Relaxed surfaces of La2MgIn3 (Fmmm)

Miller indices refer to the conventional cell with roughly a = 7.7 Å, b = 10.1 Å, c = 17.5 Å. A slab's termination, or an adsorbate's site, needn't be the most stable one. Unless it was free, the lattice is the bulk crystal's, which may come from another functional.

A (111) slab (12 In, 8 La and 4 Mg atoms), relaxed in r2SCAN+rVV10 with the first 12 atoms held:
24
Lattice="6.3237 0 0 -2.3819 9.1638 0 0 0 25.2616" pbc="T T F"
In 2.8 4.215 10.698
Mg -1.56 8.818 10.711
La 3.984 0.996 11.187
La -0.362 5.575 11.196
In 0.822 2.34 11.664
In 2.8 6.945 11.666
In 5.168 3.187 13.596
In 0.822 7.791 13.598
La 2.006 4.556 14.066
La -2.34 9.135 14.075
Mg 3.204 1.313 14.551
In -1.156 5.916 14.564
In 5.083 0.53 8.044
In 0.825 5.071 8.054
La 1.679 1.944 8.285
La 3.677 6.617 8.253
Mg 4.975 3.292 8.911
In 0.629 7.861 8.974
In 1.015 2.27 16.288
Mg 2.993 6.839 16.35
La 4.291 3.514 17.008
La -0.035 8.187 16.977
In 5.267 0.437 17.217
In 0.819 5.06 17.208

A (115) slab (24 In, 16 La and 8 Mg atoms), relaxed in r2SCAN+rVV10 with the first 20 atoms held:
48
Lattice="6.3237 0 0 0.7377 17.5873 0 0 0 26.7011" pbc="T T F"
La 1.198 2.898 11.098
La 4.722 11.7 11.094
In 1.142 17.108 11.339
In 3.942 8.33 11.355
In 1.56 12.401 12.336
In 4.36 3.622 12.352
La 3.566 0.245 12.594
La 0.78 9.031 12.598
In 3.538 14.449 12.839
Mg 6.324 5.662 12.862
Mg 3.942 9.73 13.839
In 0.404 0.943 13.863
La 3.162 6.361 14.103
La 6.7 15.147 14.107
In 5.906 11.77 14.349
In 2.382 2.992 14.365
In 6.324 7.062 15.346
In 3.538 15.871 15.362
La 5.544 3.692 15.608
La 2.744 12.494 15.603
Mg 0.563 2.499 7.986
In 4.022 11.248 7.981
La 2.599 8.171 8.225
La 6.062 16.938 8.334
In 2.39 4.746 8.353
In 5.876 13.521 8.369
In 2.221 0.169 9.114
In 5.814 8.902 9.172
La 2.561 14.412 9.519
In 4.219 2.37 9.577
La 5.304 5.607 9.552
Mg 1.366 11.187 9.555
In 2.142 6.126 10.95
Mg 5.743 14.839 10.953
Mg 4.522 0.553 15.748
In 1.8 9.266 15.751
Mg 2.576 4.205 17.146
La 4.962 9.785 17.149
In 6.047 13.022 17.124
La 1.381 0.98 17.182
In 4.451 6.49 17.529
In 1.72 15.223 17.587
In 4.39 1.872 18.332
In 1.552 10.646 18.348
La 4.941 16.042 18.367
La 1.343 7.221 18.476
In 6.244 4.144 18.721
Mg 3.379 12.893 18.715

A (102) slab (24 In, 16 La and 8 Mg atoms), relaxed in r2SCAN+rVV10 with the first 24 atoms held:
48
Lattice="9.9853 0 0 4.9926 11.612 0 0 0 25.2824" pbc="T T F"
In 2.487 2.312 10.723
In 7.498 2.312 10.723
In 4.993 8.102 10.708
Mg 9.985 8.1 10.707
La 2.496 5.743 11.198
La 7.489 5.743 11.198
La 4.993 11.542 11.207
La 9.985 11.557 11.189
In 4.993 3.385 11.688
Mg 9.985 3.387 11.689
In 7.498 9.175 11.673
In 12.473 9.175 11.673
Mg 4.993 5.505 13.593
In 9.985 5.507 13.595
In 7.498 11.329 13.609
In 12.473 11.329 13.609
La 2.496 3.149 14.084
La 7.489 3.149 14.084
La 9.985 8.947 14.093
La 4.993 8.963 14.076
Mg 4.993 0.793 14.576
In 9.985 0.791 14.574
In 7.48 6.581 14.56
In 12.491 6.581 14.56
Mg 4.993 10.275 8.026
In 9.985 10.427 7.991
In 2.496 4.518 8.06
In 7.49 4.518 8.06
La 4.993 2.447 8.298
La 9.985 2.475 8.272
La 7.637 8.237 8.307
La 12.333 8.237 8.307
Mg 4.993 5.852 8.846
In 9.985 5.762 8.955
In 7.472 11.539 8.975
In 12.498 11.539 8.975
In 4.993 3.13 16.328
In 7.472 8.966 16.307
In 12.498 8.966 16.307
Mg 9.985 3.04 16.437
La 2.645 0.656 16.975
La 7.341 0.656 16.975
La 4.993 6.417 17.01
La 9.985 6.445 16.984
In 2.497 4.375 17.222
In 7.488 4.375 17.222
In 9.985 10.077 17.291
Mg 4.993 10.23 17.257

A (131) slab (24 In, 16 La and 8 Mg atoms), relaxed in r2SCAN+rVV10 with the first 20 atoms held:
48
Lattice="9.4683 0 0 4.7725 11.7351 0 0 0 26.6793" pbc="T T F"
La 8.668 0.513 11.085
La 6.325 6.39 11.081
In 2.912 5.856 11.341
In 10.013 11.728 11.329
In 8.147 3.72 12.326
In 5.819 9.583 12.338
La 4.734 3.186 12.587
La 11.859 9.063 12.582
In 1.321 2.645 12.831
Mg 8.419 8.525 12.835
In 6.557 0.523 13.848
Mg 4.231 6.378 13.844
La 10.259 5.84 14.097
La 7.916 11.718 14.093
In 6.831 5.321 14.341
In 13.971 11.184 14.353
In 2.637 3.176 15.35
In 9.738 9.047 15.338
La 8.678 2.656 15.594
La 6.325 8.514 15.599
In 7.959 1.146 7.972
Mg 5.718 6.651 7.977
La 4.638 1.176 8.188
In 1.259 0.063 8.339
La 11.657 7.113 8.308
In 8.509 6.037 8.375
In 4.087 4.335 9.138
In 11.332 10.304 9.109
Mg 6.919 3.522 9.473
La 10.33 3.56 9.522
La 8.027 9.444 9.5
In 4.608 9.163 9.626
Mg 2.543 0.803 10.899
In 9.66 6.732 10.962
In 12.458 8.172 15.718
Mg 5.334 2.365 15.78
In 8.042 5.741 17.053
La 4.623 5.46 17.179
La 11.789 11.344 17.157
Mg 5.731 11.382 17.206
In 8.563 10.569 17.541
In 10.786 4.599 17.571
In 6.618 3.105 18.341
In 4.141 8.866 18.305
La 10.462 7.79 18.371
La 3.24 1.993 18.492
In 9.387 2.023 18.707
Mg 6.932 8.253 18.703

A (111) slab (12 In, 8 La and 4 Mg atoms), relaxed in r2SCAN+rVV10 with the first 12 atoms held:
24
Lattice="6.3237 0 0 -2.3819 9.1638 0 0 0 25.2821" pbc="T T F"
In 4.764 0.676 10.72
In 0.404 5.236 10.718
La 1.602 2.02 11.197
La 3.566 6.605 11.188
Mg 4.764 3.363 11.673
In 0.404 7.965 11.687
In 2.8 4.215 13.596
Mg -1.56 8.818 13.609
La 3.984 0.996 14.085
La -0.362 5.575 14.094
In 0.822 2.34 14.562
In 2.8 6.945 14.564
Mg 2.67 1.562 8.031
In 4.608 6.161 7.966
La -0.708 3.112 8.32
La 1.21 7.517 8.291
In -1.854 8.936 8.878
In 2.562 4.316 8.954
In 0.642 7.864 16.328
In 5.058 3.244 16.404
La 1.994 4.663 16.991
La 3.912 9.068 16.962
Mg 2.916 1.454 17.251
In -1.404 6.019 17.316

A (151) slab (36 In, 24 La and 12 Mg atoms), relaxed in r2SCAN+rVV10 with the first 30 atoms held:
72
Lattice="9.4683 0 0 -1.5141 18.3909 0 0 0 27.4834" pbc="T T F"
In 8.147 3.962 11.664
In 7.41 13.147 11.658
La 4.734 3.388 11.817
La 3.982 12.594 11.814
In 1.321 2.82 11.986
Mg 0.542 12.022 11.975
In 6.557 0.55 12.608
Mg 5.822 9.739 12.619
La 2.381 9.167 12.781
La 1.629 18.372 12.778
In 8.422 8.614 12.937
In 7.684 17.798 12.93
In 4.228 6.332 13.58
In 3.452 15.539 13.586
La 0.8 5.78 13.736
La 0.038 14.965 13.739
Mg 6.828 5.208 13.897
In 6.094 14.396 13.908
Mg 2.64 2.924 14.541
In 1.861 12.127 14.53
La 8.668 2.352 14.703
La 7.916 11.558 14.7
In 5.24 1.8 14.859
In 4.503 10.984 14.852
In 0.27 8.725 15.508
In -0.467 17.909 15.502
La 6.325 8.151 15.661
La 5.573 17.357 15.658
In 2.912 7.582 15.831
Mg 2.133 16.785 15.819
In 4.944 17.123 7.968
In 7.67 16.067 8.106
La 1.553 17.073 8.147
In 3.514 14.421 8.582
Mg 4.166 4.163 8.786
In 6.273 13.363 8.905
La 0.17 13.474 8.934
In 6.953 3.512 9.059
La 0.656 4.599 9.145
In 2.524 1.685 9.562
Mg 5.372 0.885 9.724
In 1.631 10.429 9.708
La 8.774 0.889 9.828
La 7.776 10.289 9.861
In 4.386 9.253 10.027
In 0.287 7.61 10.504
La 6.415 6.719 10.74
Mg -0.589 16.306 10.738
In 3.011 6.355 10.856
In 2.054 15.236 11.042
La 5.481 16.04 11.016
In 8.256 5.486 16.361
La 4.846 4.714 16.515
In 1.505 4.468 16.672
Mg 7.326 14.16 16.726
La 3.942 14.027 16.75
In 0.672 13.343 16.898
In 5.8 11.37 17.431
La 2.55 10.489 17.482
In 6.387 1.637 17.647
La 2.99 1.447 17.65
Mg 8.585 10.624 17.819
In 9.167 0.52 17.935
In 3.443 17.286 18.412
La 0.655 7.228 18.48
La 0.078 16.208 18.466
Mg 4.167 7.231 18.634
In 6.222 16.195 18.642
In 6.934 6.26 18.85
La 8.894 3.599 19.145
In 2.572 4.672 19.394
Mg 5.305 3.786 19.536

A (121) slab (36 In, 24 La and 12 Mg atoms), relaxed in r2SCAN+rVV10 with the first 26 atoms held:
72
Lattice="9.4683 0 0 -3.105 17.3268 0 0 0 28.5503" pbc="T T F"
La 3.143 4.3 12.235
La 6.325 12.963 12.235
In -0.27 3.81 12.57
In 2.912 12.483 12.584
Mg 2.64 7.662 12.919
In 5.819 16.326 12.918
La 2.391 15.857 13.249
La -0.8 7.176 13.261
In 5.24 6.707 13.592
Mg -1.049 15.372 13.591
In 4.966 1.897 13.94
In -1.321 10.55 13.926
La 1.552 1.407 14.275
La 4.734 10.07 14.275
In 7.608 0.927 14.625
In 1.321 9.58 14.61
In 1.047 4.77 14.958
Mg 4.231 13.432 14.959
La 7.087 4.301 15.289
La 0.791 12.947 15.301
Mg 3.647 3.815 15.632
In 6.831 12.478 15.632
In 6.557 7.668 15.98
In 0.27 16.321 15.966
La 3.143 7.177 16.315
La 6.325 15.841 16.315
In 6.412 1.451 8.094
La 3.062 1.438 8.178
In 9.129 0.518 8.648
In 2.425 4.487 8.952
La 8.671 4.125 9.079
Mg 5.698 12.611 9.136
La 2.189 13.194 9.372
Mg 5.149 3.704 9.517
In -0.973 12.177 9.611
In 1.897 16.467 9.633
In 7.863 7.246 9.957
La 4.645 7.235 10.168
La -1.436 15.698 10.151
In 4.603 15.455 10.344
In 1.135 6.441 10.646
In 4.056 10.539 10.711
Mg 1.044 1.852 10.854
Mg 6.898 9.816 11.144
La 0.82 9.987 11.202
La 7.086 1.484 11.376
In 3.62 0.852 11.559
In 6.552 4.84 11.801
In 0.185 13.288 12.063
In 2.997 15.516 16.488
In -0.265 6.637 16.75
In 2.667 10.625 16.991
La -0.799 9.993 17.174
La 5.467 1.49 17.348
Mg 8.857 1.661 17.406
Mg 5.242 9.625 17.696
In 2.231 0.939 17.839
In 5.152 5.037 17.905
In -1.421 13.349 18.206
La 1.642 4.242 18.382
La 4.618 13.106 18.399
In 7.892 4.231 18.593
In 1.284 12.337 18.918
In 4.154 16.627 18.939
Mg 1.138 7.773 19.034
La 0.993 15.61 19.178
Mg -2.516 16.193 19.414
La 7.084 7.352 19.472
In 3.861 6.99 19.599
In 6.626 10.959 19.902
La 3.224 10.039 20.372
In -0.125 10.026 20.456

A (121) slab (54 In, 36 La and 18 Mg atoms), relaxed in r2SCAN+rVV10 with the first 26 atoms held:
108
Lattice="9.4683 0 0 -3.105 17.3268 0 0 0 34.6706" pbc="T T F"
La 7.087 4.301 15.289
La 0.791 12.947 15.301
Mg 3.647 3.815 15.632
In 6.831 12.478 15.632
In 6.557 7.668 15.98
In 0.27 16.321 15.966
La 3.143 7.177 16.315
La 6.325 15.841 16.315
In -0.27 6.697 16.665
In 2.912 15.35 16.65
Mg 8.927 1.876 16.999
In 2.637 10.54 16.998
La 5.486 1.39 17.341
La -0.791 10.071 17.329
In 2.058 0.921 17.672
Mg 5.238 9.585 17.672
In 4.966 4.764 18.006
In -1.321 13.438 18.021
La 1.552 4.284 18.355
La 4.734 12.948 18.355
In 7.608 3.794 18.69
In 1.321 12.468 18.705
Mg 1.049 7.646 19.039
In 4.228 16.311 19.038
La 7.077 7.161 19.382
La 0.8 15.841 19.369
In 6.462 1.51 8.12
La 3.125 1.497 8.177
In 9.184 0.589 8.681
La 8.713 4.142 9.018
In 2.469 4.513 9.012
Mg 5.717 12.774 9.161
Mg 5.222 3.816 9.457
La 2.199 13.247 9.453
In -0.966 12.228 9.564
In 1.942 16.537 9.6
In 7.854 7.254 9.97
La -1.381 15.668 10.075
La 4.624 7.261 10.199
In 4.689 15.593 10.239
In 4.082 10.604 10.617
In 1.123 6.414 10.707
Mg 1.126 1.979 10.796
Mg 6.921 9.929 10.949
La 0.844 9.937 11.101
La 7.073 1.551 11.427
In 3.572 0.758 11.616
In 6.613 4.938 11.751
In 0.128 13.237 12.077
La 3.257 4.237 12.303
La 6.246 13.023 12.307
In -0.22 3.922 12.494
In 2.809 12.221 12.704
Mg 2.539 7.498 13.003
In 5.721 16.168 12.984
La 2.418 15.772 13.143
La -0.855 7.318 13.319
Mg -0.992 15.493 13.497
In 5.151 6.53 13.697
In -1.287 10.644 13.747
In 4.856 1.692 14.066
La 4.846 10.023 14.174
La 1.495 1.438 14.292
In 1.402 9.68 14.511
In 7.599 0.912 14.636
In 1.055 4.828 14.924
Mg 4.228 13.436 14.947
In 3.641 6.633 19.747
Mg -2.638 15.352 19.723
In 6.565 10.549 20.035
In 3.294 1.781 20.159
La 3.201 10.023 20.379
La -0.15 1.439 20.497
In -0.16 9.77 20.604
In 5.983 0.817 20.923
In -0.455 4.931 20.974
Mg 2.583 13.295 21.174
La 5.551 4.144 21.351
La -0.828 13.016 21.528
Mg 2.157 3.964 21.668
In 5.338 12.62 21.686
In -1.218 16.567 21.967
In 4.916 7.539 22.177
La 1.439 7.224 22.367
La 4.813 15.766 22.364
In 1.463 15.552 22.594
In 7.551 6.523 22.92
In 1.124 10.704 23.054
La 7.092 9.911 23.243
La 3.852 1.524 23.57
Mg 7.243 1.533 23.722
Mg 3.569 9.483 23.875
In 3.573 5.048 23.964
In 0.614 0.857 24.053
In 6.37 13.196 24.432
La 0.072 4.2 24.471
La 2.971 13.12 24.596
In 6.31 4.207 24.701
In -0.351 12.251 25.071
In 2.557 16.56 25.107
Mg -0.526 7.646 25.214
La -0.608 15.541 25.218
Mg 5.342 16.015 25.509
In 2.227 6.948 25.658
La 5.451 7.32 25.653
In 4.98 10.872 25.99
La 1.571 9.965 26.493
In -1.767 9.951 26.55

A (137) slab (36 In, 24 La and 12 Mg atoms), relaxed in r2SCAN+rVV10 with the first 26 atoms held:
72
Lattice="12.6685 0 0 0.3682 13.7557 0 0 0 26.5474" pbc="T T F"
In 2.58 3.349 11.045
Mg 7.134 4.858 11.685
In 0.987 11.727 11.661
La 3.394 0.061 11.836
La 9.901 6.943 11.833
In 6.154 2.171 11.995
In 12.668 9.029 11.983
In 10.701 3.666 12.643
In 4.547 10.524 12.632
La 0.8 5.752 12.794
La 7.307 12.634 12.791
Mg 3.567 7.837 12.942
In 9.714 0.968 12.966
Mg 1.599 2.477 13.606
In 8.121 9.346 13.582
La 4.367 4.562 13.754
La 10.896 11.436 13.757
In 7.134 6.648 13.904
In 0.987 13.546 13.916
In 5.166 1.285 14.564
In 11.681 8.143 14.552
La 7.934 3.371 14.714
La 1.773 10.253 14.711
Mg 10.701 5.456 14.862
In 4.547 12.343 14.886
In 2.587 6.965 15.502
In 12.233 2.495 7.876
Mg 6.412 8.988 7.867
La 1.864 4.911 8.099
In 4.816 6.604 8.126
La 8.464 11.83 8.106
In 11.408 13.637 8.092
In 2.526 1.7 8.609
In 9.263 8.425 8.733
Mg 1.715 12.807 8.883
La 5.318 3.484 8.999
In 7.791 5.804 8.989
La 11.794 10.545 9.028
Mg 12.449 7.302 9.545
In 6.478 0.347 9.711
La 9.082 2.498 9.76
La 2.852 9.281 9.89
In 5.796 11.32 10.006
In 11.974 4.439 10.134
In 10.087 12.951 10.705
In 3.685 6.01 10.764
La 12.508 1.215 11.007
La 6.307 8.155 10.991
Mg 9.04 10.244 11.001
Mg 8.794 0.07 15.546
La 5.327 9.099 15.54
La 11.528 2.159 15.556
In 1.482 4.304 15.784
In 8.116 11.118 15.842
In 5.861 5.875 16.414
In 12.407 12.75 16.541
La 2.315 1.034 16.657
La 8.753 7.817 16.787
In 11.357 9.967 16.837
Mg 5.386 3.012 17.003
La 12.517 6.83 17.548
La 6.409 13.525 17.519
In 10.044 4.511 17.558
Mg 3.819 11.263 17.664
In 8.571 1.89 17.815
In 2.641 8.614 17.938
In 0.351 3.71 18.421
La 3.302 5.403 18.448
La 9.739 12.24 18.441
In 6.795 10.433 18.455
Mg 11.423 1.326 18.68
In 5.602 7.819 18.672

A (013) slab (30 In, 20 La and 10 Mg atoms), relaxed in r2SCAN+rVV10 with the first 12 atoms held:
60
Lattice="7.7621 0 0 0 17.2895 0 0 0 25.6423" pbc="T T F"
In 0 1.425 12.809
In 3.881 1.409 12.818
La 1.952 4.303 12.821
La 5.81 4.303 12.821
In 0 7.181 12.833
In 3.881 7.197 12.824
In 0 10.072 12.832
Mg 3.881 10.074 12.835
La 1.941 12.948 12.821
La 5.822 12.948 12.821
In 0 15.823 12.81
Mg 3.881 15.821 12.808
Mg 3.881 7.257 7.625
Mg 3.881 1.352 7.656
In 0 1.465 7.717
In 0 7.165 7.664
In 0 10.112 7.668
In 3.881 10.194 7.699
In 3.881 15.694 7.723
In 0 15.789 7.742
La 1.933 12.926 7.837
La 5.829 12.926 7.837
La 1.824 4.323 7.883
La 5.938 4.323 7.883
In 3.881 2.852 10.245
La 1.942 8.618 10.242
La 5.82 8.618 10.242
Mg 0 2.851 10.321
In 0 5.752 10.322
In 3.881 5.756 10.251
In 0 11.512 10.322
In 3.881 11.507 10.335
Mg 0 14.406 10.331
In 3.881 14.387 10.342
La 1.955 17.287 10.262
La 5.807 17.287 10.262
In 0 2.854 15.32
Mg 0 5.755 15.321
Mg 0 11.489 15.311
In 3.881 11.508 15.3
In 0 14.383 15.32
In 3.881 14.389 15.307
In 3.881 2.85 15.391
In 3.881 5.753 15.397
La 1.955 8.608 15.381
La 5.807 8.608 15.381
La 1.942 17.277 15.4
La 5.82 17.277 15.4
La 1.824 4.282 17.76
La 5.938 4.282 17.76
La 1.933 12.97 17.806
La 5.829 12.97 17.806
In 0 7.141 17.925
In 0 10.106 17.9
In 3.881 10.201 17.919
In 3.881 15.701 17.943
Mg 3.881 1.349 18.017
In 0 1.441 17.978
Mg 3.881 7.253 17.986
In 0 15.783 17.974

A (012) slab (48 In, 32 La and 16 Mg atoms), relaxed in r2SCAN+rVV10 with the first 36 atoms held:
96
Lattice="13.7607 0 0 4.3785 14.894 0 0 0 28.7042" pbc="T T F"
In 5.606 2.397 12.187
In 6.713 6.117 12.176
In 7.795 9.844 12.187
In 8.903 13.564 12.176
La 2.341 1.322 12.719
La 3.443 5.068 12.719
La 4.531 8.769 12.719
La 5.632 12.515 12.719
In 12.831 0.273 13.263
In 13.939 3.993 13.251
In 15.02 7.72 13.263
In 16.128 11.44 13.251
Mg 10.119 1.071 13.796
In 11.215 4.794 13.798
Mg 12.308 8.518 13.796
In 13.404 12.241 13.798
La 6.866 0.004 14.352
La 7.961 3.728 14.352
La 9.056 7.451 14.352
La 10.15 11.175 14.352
Mg 4.708 2.661 14.908
In 5.801 6.385 14.906
Mg 6.898 10.108 14.908
In 7.991 13.832 14.906
In 1.996 3.459 15.442
In 4.185 10.906 15.442
In 3.078 7.186 15.453
In 5.267 14.633 15.453
La 12.486 2.41 15.985
La 13.574 6.111 15.985
La 14.675 9.857 15.985
La 15.763 13.558 15.985
In 9.221 1.334 16.517
In 10.303 5.062 16.529
In 11.411 8.781 16.517
In 12.492 12.509 16.529
La 1.57 1.603 8.326
La 3.759 9.05 8.326
Mg 11.798 0.962 8.373
In 12.863 3.863 8.385
Mg 13.987 8.409 8.373
In 15.052 11.31 8.385
In 8.911 0.931 8.845
In 10.304 5.365 8.826
In 11.1 8.378 8.845
In 12.493 12.812 8.826
La 7.215 3.875 9.391
La 9.404 11.322 9.391
La 5.799 0.269 9.548
La 7.988 7.716 9.548
In 4.002 3.194 9.803
In 4.829 6.219 9.759
In 6.191 10.641 9.803
In 7.018 13.666 9.759
Mg 1.323 4.306 10.274
Mg 3.513 11.753 10.274
In 15.854 7.269 10.469
In 18.043 14.716 10.469
La 12.65 6.37 11.093
La 14.839 13.817 11.093
La 11.645 2.643 11.186
La 13.834 10.09 11.186
In 8.391 1.755 11.637
Mg 9.387 5.164 11.609
In 10.58 9.202 11.637
Mg 11.576 12.611 11.609
In 6.436 1.977 17.067
Mg 7.629 6.014 17.095
In 8.625 9.424 17.067
Mg 9.819 13.461 17.095
La 3.183 1.088 17.518
La 5.372 8.536 17.518
La 4.366 4.808 17.611
La 6.556 12.255 17.611
In 1.163 3.909 18.235
In 3.352 11.356 18.235
Mg 15.693 6.873 18.43
Mg 17.882 14.32 18.43
In 10.825 0.537 18.901
In 12.188 4.959 18.946
In 13.015 7.984 18.901
In 14.377 12.407 18.946
La 9.029 3.463 19.157
La 11.218 10.91 19.157
La 9.801 7.304 19.313
La 11.991 14.751 19.313
In 5.917 2.8 19.859
In 6.713 5.814 19.878
In 8.106 10.247 19.859
In 8.902 13.261 19.878
Mg 3.029 2.77 20.331
In 4.154 7.316 20.319
Mg 5.219 10.217 20.331
In 6.343 14.763 20.319
La 13.257 2.128 20.379
La 15.446 9.575 20.379

A (137) slab (36 In, 24 La and 12 Mg atoms), relaxed in r2SCAN+rVV10 with the first 26 atoms held:
72
Lattice="12.6685 0 0 0.3682 13.7557 0 0 0 26.5269" pbc="T T F"
In 0.987 13.546 11.025
In 5.166 1.285 11.673
In 11.681 8.143 11.661
La 7.934 3.371 11.823
La 1.773 10.253 11.82
Mg 10.701 5.456 11.971
In 4.547 12.343 11.995
Mg 8.733 0.096 12.635
In 2.587 6.965 12.611
La 11.501 2.181 12.783
La 5.361 9.055 12.786
In 1.599 4.267 12.933
In 8.121 11.165 12.945
In 6.147 5.762 13.582
In 12.668 12.66 13.593
La 2.399 0.99 13.744
La 8.907 7.872 13.741
Mg 5.166 3.075 13.892
In 11.681 9.962 13.916
In 9.721 4.584 14.532
Mg 3.567 11.471 14.556
La 12.495 6.674 14.707
La 6.334 13.556 14.704
In 8.733 1.886 14.854
In 2.587 8.784 14.866
In 0.612 3.381 15.502
In 4.14 5.725 7.895
In 10.495 12.845 7.857
La 12.507 1.34 8.008
Mg 9.701 10.062 8.021
In 2.875 3.078 8.135
La 6.401 8.137 8.086
Mg 7.061 4.742 8.619
In 0.713 11.847 8.578
In 5.73 2.14 8.949
La 9.997 6.887 9.049
In 12.75 8.976 9.003
La 3.674 13.596 8.965
In 10.828 3.667 9.673
Mg 3.327 8.049 9.704
In 5 10.525 9.701
La 7.436 12.763 9.746
La 0.842 5.73 9.821
In 9.982 0.91 10.128
In 8.044 9.42 10.59
Mg 1.626 2.477 10.696
La 4.384 4.654 10.979
In 7.387 6.556 11.004
La 10.872 11.379 10.963
In 6.881 10.371 15.523
La 9.884 12.273 15.548
La 3.396 5.548 15.563
Mg 12.274 0.695 15.831
In 6.224 7.506 15.937
In 3.917 2.262 16.399
La 0.758 11.197 16.706
La 6.831 4.164 16.78
In 9.268 6.402 16.826
Mg 10.941 8.878 16.823
In 3.44 13.259 16.854
In 1.518 7.95 17.524
La 4.271 10.04 17.478
In 8.169 1.031 17.577
La 10.594 3.331 17.562
In 0.886 5.08 17.949
Mg 7.207 12.185 17.908
In 11.025 0.093 18.392
La 7.867 8.79 18.441
La 1.393 1.831 18.519
Mg 4.567 6.865 18.506
In 10.128 11.202 18.632
In 3.773 4.082 18.669

A (315) slab (36 In, 24 La and 12 Mg atoms), relaxed in r2SCAN+rVV10 with the first 24 atoms held:
72
Lattice="12.6398 0 0 -4.3402 13.0583 0 0 0 27.1488" pbc="T T F"
Mg 3.512 2.341 11.876
In 9.852 2.338 11.892
La 6.689 0.902 12.044
La 0.361 0.903 12.054
In -0.823 12.543 12.219
In 5.509 12.525 12.23
In -0.823 6.796 12.902
In 5.486 6.813 12.891
La 2.334 5.377 13.067
La 8.646 5.378 13.077
Mg -0.817 3.939 13.245
In 5.483 3.942 13.229
In 1.156 11.285 13.919
Mg 7.456 11.287 13.903
La -2.007 9.849 14.072
La 4.306 9.85 14.081
In 7.462 8.431 14.247
In 1.153 8.413 14.258
In 1.131 2.701 14.919
In 7.462 2.684 14.93
La 4.291 1.266 15.104
La 10.618 1.265 15.095
In -3.213 12.888 15.257
Mg 3.127 12.885 15.273
La 8.826 9.036 8.092
La 2.623 9.123 8.071
Mg -0.856 10.635 8.159
In 5.515 10.627 8.158
In -0.833 7.756 8.411
In 5.55 7.754 8.467
La 8.993 0.608 8.981
La 2.703 0.729 9.019
In 5.66 2.024 9.012
In 11.917 2.024 9.07
Mg 7.761 12.194 9.183
In 1.314 12.205 9.354
La -1.655 4.98 9.906
La 4.607 4.952 9.85
In 1.31 6.519 10.081
Mg 7.584 6.485 10.074
In 1.366 3.613 10.395
In 7.65 3.617 10.43
In 3.55 10.919 10.794
In -2.848 10.966 10.847
Mg 3.622 8.022 11.089
In 9.889 8.037 11.087
La 0.44 9.518 11.128
La 6.775 9.533 11.156
La -0.136 5.694 15.993
La 6.199 5.708 16.02
Mg 3.017 7.205 16.06
In 9.39 7.19 16.062
In 9.487 4.26 16.302
In 3.089 4.307 16.355
In -1.011 11.609 16.718
In 5.274 11.613 16.754
Mg -0.945 8.741 17.075
In 5.329 8.707 17.068
La 8.294 10.246 17.243
La 2.032 10.275 17.298
In 5.325 3.021 17.794
Mg 11.518 3.032 17.966
In 5.319 0.144 18.137
In 11.702 0.144 18.078
La 8.276 1.439 18.129
La 1.987 1.56 18.168
In 1.089 7.472 18.682
In 7.472 7.471 18.738
In 1.124 4.599 18.991
Mg 7.495 4.591 18.99
La 4.016 6.104 19.078
La 10.453 6.19 19.057

A (121) slab (36 In, 24 La and 12 Mg atoms), relaxed in r2SCAN+rVV10 with the first 26 atoms held:
72
Lattice="9.4683 0 0 -3.105 17.3268 0 0 0 28.5534" pbc="T T F"
La 0.791 7.192 12.243
La 3.982 15.873 12.23
In 6.831 6.723 12.574
Mg 0.542 15.387 12.573
In 6.557 1.913 12.922
In 0.27 10.566 12.907
La 3.143 1.423 13.257
La 6.325 10.086 13.257
In 9.198 0.943 13.606
In 2.912 9.596 13.591
In 2.637 4.786 13.94
Mg 5.822 13.448 13.94
La 8.678 4.317 14.271
La 2.381 12.963 14.283
Mg 5.238 3.831 14.613
In -1.047 12.493 14.614
In 1.861 16.336 14.947
In -1.321 7.683 14.962
La 4.734 7.193 15.297
La -1.552 15.856 15.297
In 1.321 6.713 15.646
In 4.503 15.366 15.632
Mg 1.049 1.892 15.98
In 4.228 10.556 15.98
La 7.077 1.406 16.323
La 0.8 10.087 16.311
Mg -2.218 12.594 8.224
La 3.74 13.048 8.282
In 0.572 12.181 8.626
In 3.301 16.153 8.902
In 0.044 7.273 9.084
La 0.099 15.619 9.129
La 6.219 7.301 9.263
In 2.822 6.306 9.61
In 5.974 15.135 9.562
In 5.644 10.533 9.72
Mg 2.442 1.567 9.98
Mg -0.992 9.882 10.168
La 2.41 9.968 10.234
La 8.538 1.535 10.253
In 8.11 4.848 10.65
In 5.105 0.699 10.651
In 1.782 13.336 11.013
La 4.813 4.259 11.204
La -1.568 13.026 11.349
In 1.381 3.944 11.364
In 4.506 12.477 11.559
In -2.063 16.387 11.788
Mg 4.155 7.523 11.98
Mg 6.905 9.756 16.574
In 3.654 0.892 16.765
In 6.553 4.802 16.994
La 3.159 4.253 17.205
In 0.21 13.335 17.19
La 6.246 13.02 17.349
In -0.192 3.943 17.54
In 2.949 12.431 17.903
In 5.955 16.58 17.902
La -0.819 7.311 18.319
La 2.522 15.744 18.3
Mg 2.583 7.397 18.386
Mg -0.851 15.712 18.574
In 5.415 6.747 18.833
In -1.232 10.973 18.944
In 5.085 2.144 18.992
La 4.841 9.978 19.29
La 1.492 1.66 19.425
In 1.547 10.007 19.469
In 7.759 1.126 19.651
In 1.019 5.098 19.927
La 7.319 4.231 20.271
Mg 3.809 4.685 20.329

A (113) slab (18 In, 12 La and 6 Mg atoms), relaxed in r2SCAN+rVV10 with the first 16 atoms held:
36
Lattice="6.3237 0 0 -0.8221 12.613 0 0 0 28.251" pbc="T T F"
In 2.8 1.326 12.03
Mg 4.764 3.429 12.039
Mg 2.382 7.612 12.016
In 4.346 9.715 12.025
La 1.602 4.404 13.076
La 1.184 10.717 13.07
In 0.822 1.194 14.135
In 4.764 5.381 14.116
In 0.418 7.49 14.115
In 4.346 11.698 14.136
La 3.984 2.171 15.175
La 3.58 8.47 15.181
Mg 0.822 3.146 16.212
In 2.786 5.248 16.221
In 0.418 9.473 16.226
Mg 2.382 11.576 16.235
In 0.838 1.368 8.035
Mg 4.478 11.795 8.109
La 3.724 2.575 8.854
La 2.946 8.872 9.061
In 1.877 12.008 9.743
In -0.137 9.781 9.751
In 2.722 5.513 10.017
In 0.644 3.428 10.076
La 5.61 6.666 10.965
La 5.867 0.325 11.085
La -0.281 6.25 17.166
La 5.477 12.522 17.286
In 2.864 1.062 18.234
In 4.942 3.146 18.175
In 2.887 7.18 18.508
In 4.901 9.407 18.5
La 1.818 10.316 19.19
La 1.862 4 19.396
Mg 0.285 7.393 20.142
In 4.748 5.207 20.216
